Relaxed structures from a DFT study of interstitial H at the coherent twin boundary on (111) in BAs (F-43m)

They can include metastable forms and reference structures, such as a clean host or a free molecule. Learned potentials proposed many of the starting structures, and made any amorphous part.

A guest at one site (As144B144H, charge +1), relaxed in r2SCAN:
289
Lattice="10.1496 -5.8599 0 0 11.7198 0 0 0 33.1905" pbc="T T T"
As 5.067 -2.925 2.046
As 8.441 -2.924 2.04
As 6.765 0.002 2.046
As 10.137 0.014 2.04
As 8.451 2.936 2.046
As 1.639 2.961 2.002
As 3.378 5.868 2.044
As 6.761 5.864 2.045
As 10.141 5.862 2.044
As 1.686 8.794 2.045
As 3.371 0.002 2.052
As 5.068 2.94 2.053
B 10.128 -3.903 2.729
B 5.078 -0.967 2.745
B 8.456 -0.974 2.741
B 6.762 1.948 2.746
B 3.334 1.983 2.675
B 10.145 1.961 2.741
B 1.678 4.902 2.729
B 5.069 4.891 2.739
B 8.451 4.887 2.742
B 3.378 7.82 2.742
B 6.758 7.815 2.741
B 1.683 10.746 2.739
As 3.066 2.136 4.69
As 10.104 -3.896 4.804
As 1.699 -0.981 4.807
As 5.118 -1.043 4.819
As 8.465 -0.98 4.814
As 6.854 1.949 4.82
As 1.66 4.922 4.804
As 5.081 4.879 4.807
As 8.463 4.876 4.813
As 0.026 7.821 4.813
As 3.394 7.814 4.813
As 6.774 7.791 4.813
H 4.451 1.397 4.956
B 3.393 -1.954 5.518
B 6.8 -1.994 5.519
B 10.146 -1.95 5.513
B 1.636 0.963 5.518
B 8.516 0.968 5.52
B 6.773 3.9 5.518
B 3.363 3.965 5.516
B 5.08 6.83 5.513
B 8.448 6.817 5.516
B 1.705 6.858 5.516
B 0.008 9.768 5.513
B 5.359 0.815 5.62
As 6.781 -1.967 7.589
As 1.698 0.978 7.588
As 5.105 0.961 7.627
As 8.479 0.972 7.589
As 0.005 3.905 7.584
As 3.385 3.903 7.587
As 6.779 3.904 7.584
As 1.703 6.835 7.585
As 5.084 6.831 7.582
As 8.466 6.83 7.585
As 0.01 9.763 7.582
As 3.392 9.759 7.584
B 5.085 -2.936 8.276
B 8.47 -2.939 8.279
B 3.391 -0.01 8.269
B 6.799 -0.017 8.296
B 1.695 2.929 8.275
B 5.088 2.931 8.269
B 8.47 2.926 8.276
B 0.015 5.856 8.28
B 3.394 5.858 8.274
B 6.775 5.856 8.276
B 1.701 8.787 8.277
B 0.008 11.713 8.274
As 5.084 -2.934 10.369
As 8.469 -2.936 10.371
As 0.009 -0.004 10.368
As 3.391 -0.004 10.367
As 6.784 -0.009 10.381
As 1.699 2.927 10.369
As 5.083 2.927 10.367
As 8.468 2.926 10.369
As 0.012 5.856 10.371
As 3.392 5.856 10.368
As 6.775 5.856 10.369
As 1.7 8.786 10.369
B 8.467 -4.888 11.063
B 3.392 -1.958 11.061
B 6.777 -1.962 11.067
B 1.7 0.973 11.061
B 5.085 0.972 11.059
B 8.471 0.974 11.067
B 0.008 3.903 11.064
B 3.391 3.903 11.061
B 6.776 3.903 11.061
B 1.701 6.833 11.063
B 5.084 6.832 11.062
B 0.009 9.763 11.062
As 8.466 -4.887 13.131
As 3.391 -1.956 13.13
As 6.774 -1.958 13.133
As 1.699 0.974 13.13
As 5.082 0.974 13.129
As 8.468 0.974 13.133
As 0.008 3.903 13.132
As 3.391 3.904 13.13
As 6.773 3.903 13.13
As 1.7 6.834 13.131
As 5.082 6.833 13.13
As 0.008 9.764 13.131
B 6.774 -3.911 13.819
B 1.699 -0.979 13.818
B 5.082 -0.98 13.818
B 8.466 -0.98 13.819
B 0.007 1.95 13.818
B 3.39 1.95 13.817
B 6.774 1.95 13.818
B 1.699 4.881 13.818
B 5.082 4.88 13.818
B 8.465 4.88 13.818
B 0.008 7.811 13.819
B 3.391 7.811 13.818
As 6.772 -3.909 15.89
As 1.697 -0.978 15.889
As 5.08 -0.978 15.889
As 8.464 -0.979 15.89
As 0.006 1.951 15.889
As 3.389 1.951 15.889
As 6.772 1.951 15.889
As 1.698 4.881 15.889
As 5.08 4.881 15.889
As 8.463 4.881 15.889
As 0.006 7.812 15.89
As 3.389 7.812 15.889
B 5.08 -2.932 16.577
B 8.463 -2.932 16.578
B 0.005 -0.002 16.577
B 3.388 -0.002 16.577
B 6.772 -0.002 16.577
B 1.697 2.928 16.577
B 5.08 2.928 16.577
B 8.463 2.928 16.577
B 0.005 5.858 16.578
B 3.388 5.858 16.577
B 6.771 5.858 16.578
B 1.697 8.788 16.578
As 5.078 -2.93 18.649
As 8.462 -2.931 18.649
As 0.004 -0.001 18.649
As 3.387 -0.001 18.649
As 6.77 -0.001 18.649
As 1.695 2.929 18.649
As 5.078 2.929 18.649
As 8.462 2.929 18.649
As 0.004 5.859 18.649
As 3.387 5.859 18.649
As 6.77 5.859 18.649
As 1.695 8.789 18.649
B 8.461 -4.884 19.337
B 3.386 -1.954 19.337
B 6.77 -1.954 19.337
B 1.695 0.976 19.337
B 5.078 0.976 19.337
B 8.461 0.976 19.337
B 0.003 3.906 19.337
B 3.386 3.906 19.337
B 6.769 3.906 19.337
B 1.695 6.836 19.337
B 5.078 6.836 19.337
B 0.003 9.766 19.337
As 8.46 -4.883 21.408
As 3.385 -1.953 21.408
As 6.768 -1.953 21.408
As 1.693 0.977 21.408
As 5.076 0.977 21.408
As 8.46 0.977 21.408
As 0.002 3.907 21.408
As 3.385 3.907 21.408
As 6.768 3.907 21.408
As 1.693 6.837 21.408
As 5.076 6.837 21.408
As 0.002 9.767 21.408
B 6.767 -3.906 22.097
B 1.693 -0.976 22.097
B 5.076 -0.976 22.097
B 8.459 -0.976 22.097
B 0.001 1.954 22.097
B 3.384 1.954 22.097
B 6.767 1.954 22.097
B 1.693 4.884 22.097
B 5.076 4.884 22.097
B 8.459 4.884 22.097
B 0.001 7.814 22.097
B 3.384 7.814 22.097
As 6.766 -3.905 24.166
As 1.691 -0.975 24.166
As 5.074 -0.975 24.166
As 8.458 -0.975 24.166
As 0 1.955 24.167
As 3.383 1.955 24.166
As 6.766 1.955 24.166
As 1.691 4.885 24.167
As 5.074 4.885 24.166
As 8.458 4.885 24.166
As 0 7.815 24.166
As 3.383 7.815 24.166
B 10.149 -5.858 24.857
B 5.074 -2.928 24.857
B 8.457 -2.928 24.857
B 3.382 0.002 24.857
B 6.765 0.002 24.856
B 1.691 2.932 24.857
B 5.074 2.932 24.857
B 8.457 2.932 24.857
B -0.001 5.862 24.857
B 3.382 5.862 24.857
B 6.766 5.862 24.857
B 1.691 8.792 24.857
As 10.146 -5.858 26.95
As 5.072 -2.927 26.95
As 8.455 -2.927 26.949
As 3.38 0.003 26.949
As 6.763 0.003 26.948
As 10.147 0.003 26.949
As 1.689 2.933 26.95
As 5.072 2.933 26.949
As 8.455 2.933 26.95
As 3.381 5.863 26.95
As 6.764 5.863 26.949
As 1.689 8.793 26.949
B 6.763 -3.903 27.645
B 10.147 -3.904 27.644
B 1.688 -0.974 27.644
B 5.071 -0.973 27.644
B 8.454 -0.973 27.642
B 3.38 1.956 27.644
B 6.763 1.957 27.644
B 10.147 1.957 27.645
B 1.689 4.887 27.644
B 5.072 4.887 27.644
B 8.455 4.886 27.645
B 3.38 7.817 27.645
As 6.761 -3.903 29.712
As 10.144 -3.903 29.711
As 1.686 -0.974 29.711
As 5.069 -0.972 29.712
As 8.45 -0.971 29.708
As 3.379 1.957 29.712
As 6.761 1.958 29.712
As 10.145 1.957 29.712
As 1.687 4.888 29.711
As 5.071 4.888 29.711
As 8.453 4.887 29.713
As 3.379 7.818 29.713
B 8.453 -4.88 30.402
B 3.378 -1.948 30.403
B 6.761 -1.949 30.4
B 10.141 -1.947 30.393
B 1.687 0.98 30.4
B 5.07 0.981 30.403
B 8.452 0.981 30.4
B 3.379 3.911 30.4
B 6.76 3.91 30.403
B 10.144 3.91 30.402
B 1.687 6.841 30.402
B 5.07 6.841 30.403
As 8.451 -4.879 32.472
As 3.377 -1.948 32.475
As 6.758 -1.948 32.471
As 10.133 -1.942 32.46
As 1.684 0.98 32.47
As 5.07 0.981 32.475
As 8.45 0.983 32.471
As 3.378 3.914 32.47
As 6.76 3.911 32.475
As 10.143 3.911 32.473
As 1.686 6.842 32.472
As 5.069 6.842 32.473
B 1.674 2.941 33.133
B 10.143 -5.856 33.164
B 5.069 -2.924 33.165
B 8.448 -2.925 33.16
B 3.378 0.007 33.167
B 6.762 0.004 33.165
B 10.142 0.008 33.16
B 5.068 2.932 33.168
B 8.451 2.934 33.165
B 3.377 5.866 33.164
B 6.76 5.864 33.165
B 1.686 8.795 33.165

A guest at one site (As144B144H, charge +1), relaxed in r2SCAN:
289
Lattice="10.1496 -5.8599 0 0 11.7198 0 0 0 33.1905" pbc="T T T"
As 9.831 6.039 1.926
As 8.421 -2.887 2.041
As 1.694 2.924 2.044
As 8.462 2.924 2.045
As 6.722 5.87 2.041
As 3.477 -0.006 2.059
As 6.791 0.009 2.05
As 5.077 2.924 2.051
As 3.388 5.841 2.051
As 0.01 5.861 2.051
As 1.724 8.733 2.053
As 5.08 8.785 2.051
H 1.116 -0.427 2.257
B 10.119 -3.846 2.75
B 6.761 -3.903 2.75
B 5.136 -0.988 2.759
B 8.47 -0.953 2.754
B 3.387 1.945 2.756
B 6.771 1.955 2.751
B 1.695 4.876 2.751
B 5.063 4.866 2.754
B 8.405 4.866 2.757
B 0.006 7.813 2.756
B 3.41 7.778 2.755
B 1.973 -1.137 2.859
As 6.77 -3.909 4.823
As 5.096 -0.982 4.83
As 8.468 -0.978 4.824
As -0.001 1.948 4.823
As 6.775 1.949 4.822
As 3.394 1.95 4.824
As 1.7 4.877 4.821
As 5.082 4.876 4.824
As 8.464 4.884 4.828
As 0.008 7.805 4.823
As 3.396 7.799 4.827
As 1.725 -0.995 4.869
B 8.461 -4.885 5.514
B 3.417 -1.972 5.536
B 6.781 -1.958 5.518
B 1.704 0.977 5.506
B 5.086 0.972 5.514
B 8.466 0.973 5.514
B 0.009 3.904 5.512
B 3.391 3.902 5.514
B 6.774 3.9 5.513
B 1.7 6.829 5.513
B 5.085 6.828 5.516
B 0.008 9.756 5.509
As 8.464 -4.887 7.585
As 3.402 -1.964 7.598
As 6.778 -1.959 7.587
As 1.698 0.973 7.582
As 5.084 0.972 7.584
As 8.466 0.972 7.584
As 0.008 3.901 7.583
As 3.391 3.902 7.583
As 6.775 3.902 7.584
As 1.699 6.831 7.583
As 5.084 6.83 7.586
As 0.007 9.762 7.583
B 5.09 -2.938 8.281
B 8.468 -2.934 8.275
B 0.007 -0.004 8.271
B 3.392 -0.005 8.272
B 6.775 -0.004 8.274
B 1.7 2.926 8.272
B 5.083 2.926 8.273
B 8.466 2.925 8.273
B 0.008 5.855 8.272
B 3.391 5.855 8.274
B 6.774 5.854 8.274
B 1.701 8.784 8.273
As 5.084 -2.935 10.371
As 8.465 -2.934 10.367
As 0.006 -0.004 10.365
As 3.39 -0.003 10.366
As 6.773 -0.004 10.367
As 1.698 2.926 10.366
As 5.082 2.927 10.366
As 8.465 2.926 10.366
As 0.006 5.856 10.366
As 3.39 5.856 10.366
As 6.773 5.856 10.367
As 1.698 8.786 10.366
B 8.464 -4.887 11.059
B 3.39 -1.957 11.059
B 6.774 -1.957 11.061
B 1.697 0.973 11.059
B 5.081 0.973 11.059
B 8.464 0.973 11.059
B 0.006 3.903 11.059
B 3.389 3.903 11.059
B 6.773 3.903 11.059
B 1.697 6.833 11.059
B 5.081 6.832 11.061
B 0.006 9.763 11.059
As 8.463 -4.886 13.128
As 3.388 -1.956 13.127
As 6.772 -1.956 13.129
As 1.696 0.974 13.127
As 5.079 0.974 13.127
As 8.463 0.974 13.127
As 0.005 3.904 13.128
As 3.388 3.904 13.127
As 6.771 3.904 13.128
As 1.696 6.834 13.127
As 5.08 6.833 13.129
As 0.005 9.764 13.127
B 6.771 -3.909 13.816
B 1.696 -0.979 13.815
B 5.079 -0.979 13.815
B 8.463 -0.979 13.816
B 0.004 1.951 13.815
B 3.387 1.951 13.815
B 6.771 1.951 13.815
B 1.696 4.881 13.815
B 5.079 4.88 13.816
B 8.462 4.881 13.815
B 0.004 7.811 13.815
B 3.387 7.811 13.815
As 6.769 -3.908 15.887
As 1.694 -0.978 15.886
As 5.077 -0.978 15.886
As 8.461 -0.978 15.887
As 0.003 1.952 15.886
As 3.386 1.952 15.886
As 6.769 1.952 15.886
As 1.694 4.882 15.886
As 5.077 4.882 15.887
As 8.461 4.882 15.886
As 0.003 7.812 15.886
As 3.386 7.812 15.886
B 5.077 -2.931 16.575
B 8.46 -2.931 16.575
B 0.002 -0.001 16.575
B 3.385 -0.001 16.575
B 6.769 -0.001 16.575
B 1.694 2.929 16.575
B 5.077 2.928 16.575
B 8.46 2.929 16.575
B 0.002 5.859 16.575
B 3.385 5.859 16.575
B 6.769 5.858 16.575
B 1.694 8.789 16.575
As 5.075 -2.93 18.646
As 8.459 -2.93 18.646
As 0.001 0 18.646
As 3.384 0 18.646
As 6.767 0 18.646
As 1.692 2.93 18.646
As 5.075 2.93 18.646
As 8.459 2.93 18.646
As 0.001 5.86 18.646
As 3.384 5.86 18.646
As 6.767 5.86 18.646
As 1.692 8.79 18.646
B 8.458 -4.883 19.335
B 3.383 -1.953 19.335
B 6.766 -1.953 19.335
B 1.692 0.977 19.335
B 5.075 0.977 19.335
B 8.458 0.977 19.335
B 0 3.907 19.335
B 3.383 3.906 19.335
B 6.766 3.906 19.335
B 1.692 6.836 19.335
B 5.075 6.836 19.335
B 0 9.766 19.335
As 8.457 -4.882 21.406
As 3.382 -1.952 21.405
As 6.765 -1.952 21.406
As 10.148 -1.952 21.406
As 1.69 0.978 21.405
As 5.073 0.978 21.405
As 8.456 0.978 21.406
As 3.382 3.908 21.405
As 6.765 3.908 21.406
As 10.148 3.908 21.405
As 1.69 6.837 21.405
As 5.073 6.837 21.406
B 6.764 -3.906 22.094
B 10.148 -3.906 22.095
B 1.689 -0.976 22.094
B 5.073 -0.975 22.094
B 8.456 -0.975 22.095
B 3.381 1.954 22.094
B 6.764 1.954 22.095
B 10.148 1.954 22.095
B 1.689 4.884 22.095
B 5.073 4.884 22.095
B 8.456 4.884 22.095
B 3.381 7.814 22.094
As 6.763 -3.904 24.164
As 10.146 -3.904 24.164
As 1.688 -0.974 24.164
As 5.071 -0.974 24.163
As 8.455 -0.974 24.164
As 3.38 1.956 24.164
As 6.763 1.955 24.164
As 10.146 1.955 24.164
As 1.688 4.886 24.164
As 5.071 4.885 24.164
As 8.455 4.885 24.164
As 3.379 7.815 24.163
B 10.146 -5.858 24.855
B 5.07 -2.927 24.853
B 8.454 -2.928 24.854
B 3.379 0.002 24.855
B 6.762 0.002 24.855
B 10.146 0.003 24.855
B 1.688 2.932 24.855
B 5.07 2.932 24.856
B 8.454 2.932 24.855
B 3.379 5.862 24.855
B 6.762 5.862 24.854
B 1.687 8.792 24.855
As 10.144 -5.857 26.948
As 5.066 -2.925 26.944
As 8.452 -2.926 26.947
As 3.377 0.004 26.947
As 6.76 0.003 26.947
As 10.144 0.004 26.948
As 1.686 2.934 26.947
As 5.068 2.933 26.949
As 8.452 2.932 26.947
As 3.377 5.863 26.948
As 6.76 5.863 26.946
As 1.685 8.793 26.948
B 6.757 -3.901 27.635
B 10.145 -3.903 27.642
B 1.686 -0.973 27.644
B 5.068 -0.972 27.642
B 8.452 -0.973 27.643
B 3.376 1.956 27.645
B 6.76 1.956 27.644
B 10.144 1.958 27.644
B 1.686 4.887 27.644
B 5.068 4.886 27.643
B 8.452 4.886 27.641
B 3.376 7.817 27.642
As 6.749 -3.897 29.699
As 10.143 -3.9 29.709
As 1.685 -0.974 29.713
As 5.066 -0.971 29.708
As 8.451 -0.972 29.71
As 3.375 1.957 29.713
As 6.759 1.957 29.711
As 10.142 1.958 29.712
As 1.685 4.888 29.711
As 5.067 4.886 29.71
As 8.449 4.886 29.708
As 3.374 7.818 29.709
B 8.44 -4.873 30.372
B 3.377 -1.95 30.402
B 6.757 -1.946 30.397
B 10.142 -1.948 30.402
B 1.684 0.978 30.406
B 5.067 0.98 30.403
B 8.451 0.981 30.402
B 3.375 3.91 30.403
B 6.758 3.91 30.401
B 10.143 3.912 30.403
B 1.684 6.842 30.403
B 5.064 6.841 30.398
As 8.406 -4.853 32.432
As 3.381 -1.952 32.474
As 6.752 -1.94 32.467
As 10.143 -1.946 32.472
As 1.685 0.986 32.482
As 5.067 0.982 32.474
As 8.452 0.98 32.472
As 3.376 3.911 32.473
As 6.756 3.908 32.472
As 10.136 3.907 32.478
As 1.683 6.841 32.474
As 5.057 6.841 32.468
B 10.102 5.885 33.104
B 5.072 -2.928 33.169
B 8.443 -2.911 33.157
B 3.379 -0.007 33.175
B 6.761 0.008 33.169
B 10.144 0.006 33.169
B 1.684 2.937 33.167
B 5.066 2.933 33.17
B 8.448 2.932 33.166
B 3.373 5.862 33.169
B 6.744 5.863 33.157
B 1.692 8.799 33.17

A guest at one site (As144B144H, charge +1), relaxed in r2SCAN:
289
Lattice="10.1496 -5.8599 0 0 11.7198 0 0 0 33.1905" pbc="T T T"
As 5.066 -2.924 2.042
As 8.444 -2.92 2.038
As 3.378 0.005 2.044
As 6.758 0.007 2.042
As 10.143 0.007 2.043
As 1.687 2.938 2.043
As 5.069 2.936 2.044
As 8.451 2.935 2.044
As 3.377 5.866 2.044
As 6.759 5.865 2.043
As 10.142 5.863 2.043
As 1.685 8.795 2.044
B 6.756 -3.9 2.732
B 10.139 -3.898 2.715
B 1.687 -0.97 2.735
B 5.069 -0.971 2.735
B 8.449 -0.968 2.732
B 3.377 1.958 2.735
B 6.759 1.959 2.736
B 10.143 1.96 2.736
B 1.684 4.891 2.736
B 5.068 4.889 2.736
B 8.45 4.889 2.736
B 3.376 7.82 2.736
As 10.106 -3.88 4.782
As 5.071 -0.972 4.806
As 8.443 -0.962 4.802
As 3.384 1.967 4.808
As 6.759 1.961 4.807
As 10.142 1.959 4.806
As 1.684 4.894 4.806
As 5.068 4.89 4.806
As 8.446 4.887 4.806
As 3.374 7.819 4.807
As 6.748 7.822 4.802
As 1.682 10.739 4.808
B 1.674 0.989 5.445
B 3.384 -1.945 5.502
B 6.76 -1.948 5.503
B 10.134 -1.931 5.493
B 5.07 0.975 5.502
B 8.451 0.987 5.502
B 3.375 3.917 5.499
B 6.756 3.912 5.503
B 10.139 3.912 5.499
B 1.684 6.846 5.503
B 5.064 6.84 5.502
B 8.433 6.842 5.493
As 1.374 1.162 7.44
As 6.76 -1.948 7.575
As 10.105 -1.902 7.563
As 5.129 0.983 7.574
As 8.468 0.992 7.573
As 3.38 3.911 7.566
As 6.759 3.906 7.574
As 10.145 3.91 7.566
As 1.691 6.846 7.574
As 5.068 6.824 7.573
As 8.394 6.852 7.563
As 3.405 9.72 7.574
B 8.443 -2.919 8.272
B 6.801 0.003 8.277
H 2.569 0.481 8.268
B 5.068 2.928 8.281
B 8.454 2.938 8.273
B 1.654 3 8.265
B 6.74 5.848 8.277
B -0.001 5.892 8.277
B 3.376 5.862 8.273
B 10.073 5.86 8.266
B 1.691 8.8 8.281
B 5.09 8.762 8.277
B 3.653 -0.153 8.387
As 8.462 -2.93 10.366
As 0.006 0.002 10.359
As 3.451 -0.037 10.44
As 6.79 -0.001 10.373
As 1.695 2.927 10.359
As 5.082 2.926 10.373
As 8.465 2.927 10.366
As 0.011 5.861 10.369
As 3.391 5.858 10.366
As 6.773 5.853 10.369
As 1.7 8.789 10.373
As 5.09 8.773 10.373
B 1.715 0.965 11.036
B 8.465 -4.883 11.06
B 6.775 -1.956 11.065
B 5.115 0.98 11.092
B 8.474 0.976 11.067
B 0.005 3.903 11.06
B 3.39 3.904 11.056
B 6.775 3.902 11.065
B 1.702 6.834 11.065
B 5.085 6.826 11.067
B 3.402 9.733 11.092
B 0.007 9.765 11.056
As 8.467 -4.886 13.129
As 6.776 -1.957 13.134
As 1.706 0.971 13.121
As 8.47 0.975 13.135
As 0.009 3.904 13.129
As 3.389 3.903 13.128
As 6.776 3.903 13.133
As 1.701 6.833 13.133
As 5.084 6.83 13.135
As 0.008 9.766 13.129
As 5.096 0.977 13.152
As 3.396 9.751 13.152
B 6.775 -3.91 13.82
B 1.701 -0.982 13.818
B 5.087 -0.982 13.827
B 8.467 -0.979 13.82
B 0.011 1.949 13.812
B 3.394 1.95 13.818
B 6.784 1.954 13.831
B 1.699 4.88 13.819
B 5.083 4.878 13.819
B 8.467 4.882 13.819
B 0.011 7.812 13.819
B 3.393 7.801 13.831
As 6.775 -3.91 15.892
As 1.699 -0.978 15.891
As 5.084 -0.98 15.897
As 8.467 -0.979 15.892
As 0.01 1.95 15.887
As 3.39 1.951 15.891
As 6.778 1.952 15.898
As 1.699 4.88 15.891
As 5.082 4.879 15.892
As 8.466 4.882 15.891
As 0.009 7.813 15.892
As 3.392 7.807 15.898
B 5.083 -2.934 16.582
B 8.467 -2.933 16.577
B 0.008 -0.002 16.579
B 3.391 -0.002 16.58
B 6.776 -0.002 16.582
B 1.699 2.927 16.579
B 5.082 2.927 16.58
B 8.468 2.929 16.583
B 0.008 5.858 16.579
B 3.39 5.855 16.583
B 6.774 5.857 16.579
B 1.7 8.788 16.58
As 8.465 -2.932 18.65
As 5.082 -2.932 18.653
As 0.006 -0.001 18.651
As 3.389 -0.001 18.652
As 6.773 -0.002 18.653
As 1.697 2.928 18.651
As 5.08 2.928 18.652
As 8.465 2.93 18.653
As 0.006 5.859 18.651
As 3.389 5.857 18.653
As 6.772 5.858 18.651
As 1.698 8.789 18.652
B 8.464 -4.885 19.339
B 3.389 -1.955 19.34
B 6.773 -1.955 19.34
B 1.697 0.975 19.34
B 5.081 0.975 19.34
B 8.464 0.976 19.34
B 0.006 3.905 19.339
B 3.388 3.904 19.341
B 6.772 3.905 19.34
B 1.697 6.835 19.34
B 5.08 6.834 19.34
B 0.006 9.766 19.341
As 8.462 -4.883 21.41
As 3.387 -1.953 21.411
As 6.771 -1.954 21.411
As 1.696 0.977 21.411
As 5.079 0.976 21.411
As 8.462 0.977 21.411
As 0.004 3.906 21.41
As 3.387 3.906 21.411
As 6.77 3.906 21.411
As 1.696 6.836 21.411
As 5.079 6.836 21.411
As 0.004 9.767 21.411
B 6.77 -3.907 22.099
B 1.695 -0.977 22.099
B 5.079 -0.977 22.099
B 8.462 -0.977 22.099
B 0.003 1.953 22.099
B 3.387 1.953 22.099
B 6.77 1.953 22.099
B 1.695 4.883 22.099
B 5.078 4.883 22.099
B 8.462 4.883 22.099
B 0.004 7.813 22.099
B 3.387 7.813 22.099
As 6.768 -3.906 24.169
As 1.694 -0.975 24.169
As 5.077 -0.976 24.169
As 8.46 -0.976 24.169
As 0.002 1.954 24.169
As 3.385 1.954 24.169
As 6.768 1.954 24.169
As 1.694 4.884 24.169
As 5.077 4.884 24.169
As 8.46 4.884 24.169
As 0.002 7.814 24.169
As 3.385 7.814 24.169
B 5.076 -2.929 24.859
B 8.459 -2.929 24.859
B 0.001 0.001 24.859
B 3.385 0.001 24.859
B 6.768 0.001 24.859
B 1.693 2.931 24.859
B 5.076 2.931 24.859
B 8.459 2.931 24.859
B 0.001 5.861 24.859
B 3.385 5.861 24.859
B 6.768 5.861 24.859
B 1.693 8.791 24.859
As 5.074 -2.928 26.951
As 8.457 -2.928 26.951
As -0.001 0.002 26.951
As 3.382 0.002 26.951
As 6.766 0.002 26.951
As 1.691 2.932 26.951
As 5.074 2.932 26.951
As 8.457 2.932 26.951
As -0.001 5.862 26.951
As 3.383 5.862 26.951
As 6.766 5.862 26.951
As 1.691 8.792 26.951
B 6.766 -3.904 27.646
B 1.691 -0.974 27.646
B 5.074 -0.974 27.646
B 8.457 -0.974 27.646
B -0.001 1.956 27.646
B 3.382 1.956 27.646
B 6.766 1.956 27.646
B 1.691 4.886 27.646
B 5.074 4.886 27.646
B 8.457 4.886 27.646
B -0.001 7.816 27.646
B 3.382 7.816 27.646
As 6.763 -3.903 29.713
As 10.147 -3.903 29.713
As 1.689 -0.973 29.713
As 5.072 -0.973 29.713
As 8.455 -0.973 29.713
As 3.38 1.957 29.713
As 6.763 1.957 29.713
As 10.147 1.957 29.713
As 1.689 4.887 29.713
As 5.072 4.887 29.713
As 8.455 4.887 29.713
As 3.38 7.817 29.713
B 8.455 -4.88 30.402
B 3.38 -1.949 30.402
B 6.763 -1.949 30.401
B 10.147 -1.949 30.402
B 1.689 0.981 30.402
B 5.071 0.981 30.402
B 8.455 0.981 30.402
B 3.38 3.911 30.402
B 6.763 3.91 30.403
B 10.147 3.91 30.402
B 1.689 6.841 30.403
B 5.072 6.84 30.402
As 8.453 -4.879 32.473
As 3.378 -1.948 32.472
As 6.76 -1.948 32.471
As 10.145 -1.948 32.473
As 1.687 0.981 32.473
As 5.069 0.982 32.472
As 8.453 0.982 32.473
As 3.379 3.912 32.473
As 6.761 3.911 32.473
As 10.144 3.911 32.473
As 1.687 6.842 32.473
As 5.07 6.841 32.473
B 10.145 -5.855 33.162
B 5.069 -2.925 33.162
B 8.452 -2.924 33.159
B 3.378 0.005 33.163
B 6.761 0.006 33.162
B 10.145 0.006 33.163
B 1.687 2.935 33.162
B 5.069 2.935 33.164
B 8.453 2.935 33.164
B 3.378 5.865 33.164
B 6.761 5.865 33.163
B 1.687 8.796 33.164
